Relaxed structures from a DFT study of a Ga vacancy near the interface of Al2O3 on GaN(0001)

They can include metastable forms and reference structures, such as a clean host or a free molecule. Learned potentials proposed many of the starting structures, and made any amorphous part.

A periodic cell (Al104Ga149H8N150O158, charge +4, net moment 1 μB), relaxed in HSE06:
569
Lattice="11.037 11.47 0 -11.92 11.47 0 -0.3313 -0.3754 23.6772" pbc="T T T"
N -3.663 5.474 0.04
N 0.794 10.096 0.045
N 0.345 21.556 0.037
N 2.52 4.014 0.083
N -0.522 4.765 0.099
N -3.184 13.937 0.124
N 8.286 13.919 0.116
N 2.065 15.463 0.08
N -0.976 16.249 0.127
N -4.065 16.972 0.052
N 0.338 1.681 0.193
N 4.741 6.27 0.198
N -4.561 8.553 0.15
N 6.958 8.554 0.16
N -7.597 9.365 0.18
N 3.89 9.358 0.208
N -5.393 11.647 0.24
N 6.086 11.637 0.236
N -0.118 13.139 0.224
N 4.283 17.729 0.162
N 1.696 7.049 0.25
N -2.335 10.911 0.29
N 9.151 10.888 0.277
N 1.228 18.526 0.251
N -1.88 19.299 0.29
N -1.463 7.82 0.417
Ga -1.007 2.984 0.746
Ga -1.943 5.895 0.726
Ga 0.399 8.367 0.749
Ga -8.951 10.634 0.731
Ga 4.7 12.941 0.663
Ga -6.773 12.964 0.669
Ga -9.764 13.671 0.693
Ga 1.706 13.66 0.702
Ga -4.574 15.218 0.671
Ga 6.878 15.175 0.654
Ga 3.846 15.931 0.737
Ga 1.218 5.238 0.79
Ga -4.961 6.74 0.751
Ga 3.488 7.571 0.838
Ga -2.888 9.152 0.828
Ga -5.854 9.842 0.814
Ga 5.668 9.824 0.82
Ga 2.544 10.626 0.752
Ga -0.516 11.326 0.814
Ga -3.642 12.226 0.846
Ga 7.851 12.187 0.841
Ga -1.45 14.48 0.774
Ga -7.614 15.94 0.753
Ga 0.77 16.709 0.794
Ga -2.348 17.474 0.797
Ga -5.363 18.223 0.774
Ga 3.017 19.042 0.803
Ga -0.108 19.825 0.825
Ga -0.959 22.799 0.787
Ga 8.685 9.082 0.875
N 2.105 2.23 2.679
N -0.981 2.974 2.713
N 4.294 4.5 2.727
N -1.903 5.96 2.729
N -4.972 6.78 2.725
N 6.518 6.79 2.742
N 0.332 8.317 2.731
N -8.951 10.637 2.705
N 10.949 11.378 2.735
N -6.743 12.92 2.67
N 4.722 12.891 2.667
N 1.657 13.654 2.684
N -1.416 14.419 2.736
N -4.53 15.2 2.682
N 6.931 15.18 2.672
N 3.845 15.952 2.71
N 0.776 16.725 2.743
N 2.98 19.034 2.748
N 1.212 5.311 2.783
N 3.401 7.568 2.806
Ga -1.471 7.78 2.752
N -2.803 9.101 2.8
N 8.724 9.089 2.803
N -5.852 9.86 2.76
N 5.647 9.852 2.763
N 2.508 10.591 2.757
N -0.515 11.319 2.797
N -3.64 12.159 2.784
N 7.843 12.158 2.774
N -2.311 17.477 2.755
N -0.093 19.801 2.764
Ga 0.354 1.692 3.341
Ga -3.691 5.475 3.317
Ga -8.499 12.419 3.335
Ga 2.974 12.396 3.341
Ga 8.276 13.945 3.349
Ga -6.286 14.692 3.329
Ga 5.167 14.669 3.311
Ga 4.284 17.734 3.344
Ga 2.542 3.998 3.363
Ga -0.541 4.733 3.354
Ga 4.76 6.273 3.357
Ga 1.634 7.094 3.399
Ga -4.576 8.557 3.369
Ga 6.965 8.568 3.399
Ga -7.642 9.361 3.354
Ga 3.889 9.362 3.374
Ga 0.788 10.036 3.415
Ga -2.316 10.892 3.374
Ga 9.18 10.879 3.389
Ga -5.431 11.662 3.356
Ga 6.066 11.654 3.358
Ga -0.089 13.147 3.368
Ga -3.2 13.963 3.362
Ga 2.087 15.438 3.356
Ga -0.984 16.211 3.385
Ga -4.082 16.971 3.356
Ga 1.215 18.509 3.385
Ga -1.862 19.267 3.384
Ga 0.345 21.58 3.392
N 0.359 1.696 5.305
N -2.736 2.484 5.317
N 2.499 4.083 5.332
N -0.532 4.772 5.32
N -3.676 5.51 5.284
N 4.734 6.308 5.316
N -4.555 8.57 5.324
N 6.982 8.587 5.344
N -7.645 9.358 5.312
N 3.913 9.371 5.327
N -2.288 10.87 5.332
N 9.19 10.883 5.34
N -5.407 11.651 5.315
N 6.084 11.662 5.312
N -8.509 12.436 5.301
N 2.955 12.367 5.307
N -0.085 13.056 5.334
N -3.178 13.945 5.323
N -6.289 14.709 5.296
N 5.165 14.677 5.28
N 2.079 15.425 5.319
N -0.978 16.183 5.342
N -4.076 16.988 5.311
N 4.298 17.752 5.304
N 1.213 18.498 5.336
N -1.852 19.263 5.336
N 0.337 21.573 5.338
N 1.502 7.37 5.521
N 0.818 9.734 5.525
Ga 4.312 4.516 5.936
Ga -6.748 12.935 5.949
Ga 4.737 12.899 5.949
Ga 6.905 15.144 5.943
Ga 3.844 15.959 5.925
Ga -0.083 -0.093 5.99
Ga 2.099 2.236 5.976
Ga -0.959 2.901 5.978
Ga 1.176 5.313 6.047
Ga -4.999 6.779 5.961
Ga 6.546 6.802 5.953
Ga 3.516 7.627 5.991
Ga -5.927 9.896 5.958
Ga 5.692 9.882 5.965
Ga -8.958 10.648 5.972
Ga 2.639 10.613 6.016
Ga 7.859 12.145 5.958
Ga -3.667 12.211 5.966
Ga 1.656 13.652 5.989
Ga -1.403 14.403 5.986
Ga -4.519 15.222 5.955
Ga 0.774 16.72 5.99
Ga -2.304 17.481 5.967
Ga 2.965 19.033 5.95
Ga -0.098 19.785 5.986
Ga -3.155 20.555 5.974
Ga -1.997 5.638 6.059
N 0.763 8.436 6.13
Ga -3.042 9.345 6.072
Ga -0.547 11.315 6.053
N 0.505 8.358 7.536
N 2.1 2.218 7.929
N -0.951 2.969 7.924
N -4.057 3.749 7.884
N 4.322 4.52 7.872
N -1.866 6.017 7.883
N -4.941 6.811 7.888
N 6.56 6.817 7.892
N -8.052 7.575 7.895
N 3.477 7.59 7.905
N -2.71 9.092 7.892
N -5.842 9.879 7.895
N 5.662 9.89 7.903
N -8.943 10.636 7.917
N 2.58 10.639 7.928
N -11.984 11.384 7.942
N -3.62 12.129 7.908
N 7.869 12.151 7.905
N -6.74 12.922 7.891
N 4.746 12.924 7.889
N 1.66 13.662 7.94
N -1.392 14.405 7.94
N -4.498 15.207 7.9
N 3.871 15.978 7.864
N -2.302 17.485 7.914
N -0.088 19.785 7.937
N -3.138 20.564 7.92
N 1.218 5.28 7.967
N -0.506 11.357 7.962
N 0.778 16.725 7.957
Ga -2.733 2.454 8.543
Ga -6.732 6.294 8.496
Ga 4.813 6.29 8.507
Ga 1.757 7.044 8.536
Ga -1.417 7.787 8.475
Ga -4.545 8.598 8.544
Ga 7.005 8.619 8.526
Ga -7.629 9.363 8.546
Ga -6.275 14.703 8.509
Ga 5.19 14.708 8.51
Ga 0.36 1.667 8.636
Ga 2.596 3.974 8.555
Ga -0.55 4.73 8.614
Ga -3.675 5.522 8.585
Ga 3.918 9.38 8.567
Ga -10.686 10.083 8.619
Ga 0.848 10.131 8.578
Ga -2.277 10.912 8.614
Ga 9.209 10.88 8.581
Ga -5.415 11.676 8.567
Ga 6.094 11.681 8.558
Ga -8.495 12.404 8.584
Ga 3.005 12.428 8.603
Ga -3.177 13.929 8.551
Ga 2.127 15.451 8.552
Ga -1.01 16.215 8.586
Ga -4.06 16.998 8.566
Ga 1.231 18.524 8.58
Ga -1.843 19.255 8.59
Ga -0.08 13.153 8.651
N -6.69 6.317 10.41
N 4.798 6.324 10.416
N -1.365 7.767 10.412
N -4.479 8.664 10.444
N -6.279 14.726 10.426
N 5.201 14.731 10.425
N -2.722 2.472 10.466
N 2.614 3.989 10.499
N -0.59 4.756 10.547
N -3.65 5.542 10.514
N 1.709 7.049 10.49
N 7.005 8.674 10.45
N -7.618 9.375 10.477
N 3.876 9.387 10.48
N 0.816 10.001 10.514
N -2.253 10.883 10.523
N 9.232 10.894 10.522
N -5.431 11.719 10.505
N 6.069 11.728 10.493
N -8.517 12.4 10.531
N 2.968 12.4 10.54
N -3.171 13.917 10.477
N 2.163 15.445 10.504
N -4.098 17.005 10.522
N -1.84 19.224 10.539
N 0.353 1.648 10.617
N -10.669 10.022 10.578
N -0.086 13.096 10.63
N -1.039 16.208 10.554
N 1.262 18.499 10.556
Ga 1.242 5.229 10.997
Ga 0.786 16.688 11.014
Ga -4.079 3.717 11.061
Ga 4.397 4.559 11.082
Ga -4.97 6.864 11.084
Ga 6.531 6.88 11.089
Ga -7.987 7.586 11.091
Ga 3.518 7.601 11.077
Ga -2.69 9.102 11.066
Ga -5.849 9.926 11.076
Ga 5.66 9.937 11.077
Ga -4.519 15.192 11.055
Ga 3.937 16.023 11.081
Ga -3.127 20.586 11.1
Ga 2.132 2.219 11.2
Ga -0.994 2.931 11.159
Ga 0.358 8.239 11.229
Ga -8.935 10.616 11.216
Ga 2.558 10.614 11.206
Ga -3.643 12.146 11.185
Ga 7.86 12.152 11.171
Ga -6.776 13.001 11.175
Ga 4.729 12.989 11.165
Ga 1.693 13.688 11.223
Ga -1.44 14.398 11.16
Ga -1.925 6.031 11.259
Ga -11.976 11.276 11.306
Ga -0.494 11.264 11.292
Ga -2.377 17.495 11.284
Ga -0.095 19.708 11.263
H -3.589 12.061 12.718
H 7.907 12.138 12.709
O 1.099 5.042 12.815
O -4.875 7.384 12.829
O 6.597 7.425 12.84
O 0.66 16.513 12.84
O -7.58 7.495 12.882
O 3.902 7.539 12.87
O -2.368 8.918 12.87
O -6.146 9.985 12.881
O 5.333 10.046 12.875
O -7.15 13.448 12.933
O 4.384 13.369 12.935
O -4.596 14.829 12.866
O 6.88 14.84 12.871
O 4.323 16.23 12.92
O -7.119 16.269 12.914
O -2.822 20.455 12.925
O 1.845 2.464 13.025
O 1.402 13.944 13.048
O -1.073 3.024 13.078
O -2.415 6.135 13.103
O 0.235 7.83 13.099
O -0.222 10.673 13.061
O -8.91 10.839 13.091
O 2.548 10.82 13.074
O -1.523 14.478 13.082
O -2.882 17.622 13.133
O -0.671 22.211 13.101
O -0.201 19.335 13.165
Al -3.321 7.668 13.665
Al -3.758 19.169 13.674
Al 0.532 3.597 13.786
Al -6.175 8.372 13.812
Al 5.311 8.441 13.814
Al -6.305 14.786 13.751
Al 5.157 14.755 13.752
Al 0.065 15.078 13.799
Al -2.751 2.911 13.893
Al 4.078 6.105 13.895
Al 0.867 6.388 13.926
Al 4.156 10.963 13.943
Al -3.198 14.38 13.9
Al 3.591 17.532 13.921
Al 0.401 17.859 13.95
Al -7.314 10.877 13.956
Al -0.899 9.184 14.061
Al -1.331 20.702 14.081
Al 1.137 11.08 14.319
Al -10.335 11.16 14.324
Al -9.042 13.868 14.493
Al 2.379 13.85 14.548
O 2.469 6.195 14.714
O -3.253 12.798 14.737
O -0.253 5.257 14.83
O -4.504 8.622 14.837
O 8.231 12.814 14.758
O -0.725 16.701 14.825
O 1.995 17.671 14.767
Al -2.11 5.74 14.903
O 6.986 8.653 14.853
Al -2.582 17.222 14.918
O -6.375 6.853 15.047
O -7.219 9.407 14.982
O 4.27 9.475 14.966
O -6.375 11.943 14.994
O 5.116 11.969 15.024
O 3.675 15.034 14.995
O -7.775 15.06 14.993
O 5.086 6.91 15.065
O -1.848 7.622 15.082
O -2.27 19.109 15.102
O 0.447 0.8 15.221
O -2.499 4.042 15.172
O 0.687 9.536 15.206
O -2.046 10.238 15.169
O 9.47 10.284 15.231
O -8.854 12.216 15.202
O -0.007 12.201 15.186
O 2.635 12.178 15.185
O -5.24 14.448 15.213
O 6.228 14.462 15.221
O -2.942 15.505 15.183
O 0.278 21.11 15.232
O 1.396 3.156 15.329
Al -1.77 11.959 15.362
Al 9.733 12.014 15.393
O 0.897 14.587 15.364
Al -4.886 12.643 15.579
Al 6.605 12.658 15.6
O -3.92 5.967 15.675
O -4.396 17.427 15.655
Al -3.52 9.649 15.92
Al 7.991 9.66 15.941
Al -4.978 7.329 16.123
Al 6.522 7.353 16.126
Al -4.011 4.244 16.281
Al -4.458 15.703 16.288
Al 2.508 6.536 16.447
O -4.208 11.103 16.547
Al -7.408 12.316 16.491
Al 4.087 12.318 16.505
Al 1.971 17.957 16.519
Al 0.658 2.058 16.648
Al -0.079 5.187 16.632
O 7.272 11.106 16.562
Al 0.176 13.423 16.639
Al -0.614 16.524 16.632
O 0.782 6.716 16.745
Al -7.415 9.155 16.671
Al 4.114 9.201 16.654
Al -7.593 15.432 16.722
Al 3.902 15.424 16.723
O -1.131 1.584 16.815
O 2.673 8.232 16.825
Al 0.948 8.884 16.848
O -1.591 12.905 16.828
O -8.904 8.217 16.855
O 0.3 17.947 16.901
Al 0.537 20.59 16.89
O -1.691 5.844 16.978
Al -1.906 7.612 17.021
O -2.197 17.297 16.954
Al -2.292 19.081 17.026
O -3.533 8.297 17.08
O 7.987 8.293 17.079
O -5.768 12.908 17.19
O 5.728 12.927 17.214
O -8.108 13.838 17.285
O 3.372 13.827 17.27
O 3.191 5.221 17.393
O -6.161 8.044 17.352
O 5.358 8.09 17.359
O -0.76 8.891 17.427
O -6.015 15.995 17.356
O 5.477 15.994 17.361
O 2.788 16.676 17.415
O -1.145 20.374 17.436
O 0.148 3.702 17.522
O -7.499 10.758 17.457
O 4 10.775 17.481
O -0.471 15.013 17.512
O -2.97 3.855 17.773
O -3.421 15.292 17.772
Al -1.984 2.458 18.044
Al -2.354 13.933 18.014
Al -4.772 11.839 18.067
Al 6.694 11.822 18.078
O 1.088 12.853 18.11
O -10.421 12.927 18.167
O 1.508 9.78 18.444
O -9.925 9.877 18.475
Al -2.415 5.365 18.721
O -3.419 12.648 18.748
Al -2.868 16.831 18.696
O 8.046 12.64 18.759
Al 2.803 13.766 18.939
O -1.809 7.191 19.025
Al -8.62 13.8 18.975
O -2.226 18.687 18.995
Al -6.418 7.678 19.068
Al 5.062 7.691 19.06
Al -1.197 9.339 19.091
Al -1.643 20.792 19.11
O -5.569 10.796 19.245
Al 1.096 11.406 19.163
Al -10.388 11.47 19.212
Al -6.039 16.114 19.177
Al 5.428 16.103 19.185
O 5.909 10.792 19.268
O -0.634 11.042 19.289
O -1.074 22.514 19.296
Al 0.331 3.473 19.369
O 2.163 3.695 19.408
Al 2.91 5.347 19.377
O 4.629 6.02 19.402
O 1.612 6.646 19.437
O -7.738 8.82 19.43
O -2.781 10.117 19.434
O 8.689 10.125 19.389
Al 4.095 10.649 19.374
Al -7.391 10.659 19.353
Al -0.151 14.948 19.39
O 1.671 15.14 19.352
Al 2.473 16.782 19.37
O 4.195 17.482 19.432
O -0.934 2.23 19.473
O 3.731 8.814 19.451
O -1.367 13.673 19.502
O -1.226 16.432 19.456
O 1.226 18.117 19.459
O -0.803 4.946 19.563
O -8.527 12.082 19.608
O 2.931 12.05 19.604
Al 1.491 19.923 19.642
O -3.964 5.199 19.716
Al 1.92 8.445 19.651
Al -2.058 11.989 19.688
Al 9.423 11.985 19.686
O -7.101 14.745 19.677
O 4.336 14.741 19.663
O -4.402 16.676 19.705
Al -0.645 18.14 19.81
Al -0.245 6.685 19.873
Al -4.373 9.695 19.881
Al 7.115 9.682 19.876
O -4.994 8.102 19.953
O 6.477 8.099 19.958
O 0.068 8.52 20.114
O -0.337 19.982 20.074
O -10.347 11.198 21.14
O 1.124 11.161 21.13
O 0.539 3.596 21.318
O 3.025 5.176 21.322
O -7.505 10.627 21.328
O 3.961 10.618 21.344
O 0.076 15.09 21.317
O 2.583 16.592 21.302
O -2.597 12.112 21.426
O 8.878 12.111 21.416
O -5.194 13.562 21.375
O 6.27 13.566 21.357
O 2.016 8.624 21.482
O -9.454 8.654 21.465
Al -6.683 14.422 21.547
Al 4.767 14.406 21.526
O 5.338 16.233 21.541
O -2.542 3.854 21.6
Al -3.908 5.114 21.626
O -0.713 6.342 21.628
O 7.238 9.756 21.647
O 2.944 13.738 21.56
O -8.505 13.764 21.568
O -2.971 15.336 21.593
O -6.13 16.253 21.556
Al -4.332 16.606 21.641
O -1.143 17.791 21.557
O -6.669 7.637 21.75
O -4.251 9.754 21.659
Al -8.757 11.933 21.667
Al 2.698 11.913 21.663
O -3.909 18.39 21.734
Al 2.24 3.651 21.842
Al -0.88 4.509 21.844
O -3.477 6.911 21.776
O 4.819 7.643 21.772
O -1.464 9.239 21.839
Al 0.46 9.582 21.751
O -1.89 20.733 21.751
Al 0.027 21.065 21.757
Al -4.875 8.065 21.873
Al 6.623 8.069 21.892
Al -3.578 13.617 21.906
Al 7.885 13.599 21.901
Al 1.775 15.1 21.856
Al -1.324 15.996 21.911
Al 4.47 5.902 22.004
Al -7.832 9.007 21.994
Al 3.645 8.995 22.008
Al 4.012 17.359 21.967
Al -2.723 10.485 22.128
Al 8.765 10.476 22.129
Al -2.298 18.996 22.137
Al -1.883 7.522 22.211
H -0.007 1.286 22.851
H 1.401 6.684 22.909
H -5.691 11.246 22.898
H 5.79 11.229 22.894
H -0.479 12.731 22.882
H 0.887 18.175 22.909
N -8.835 11.988 23.657
N 2.63 11.97 23.666
N -6.666 14.342 23.672
N 4.791 14.321 23.66
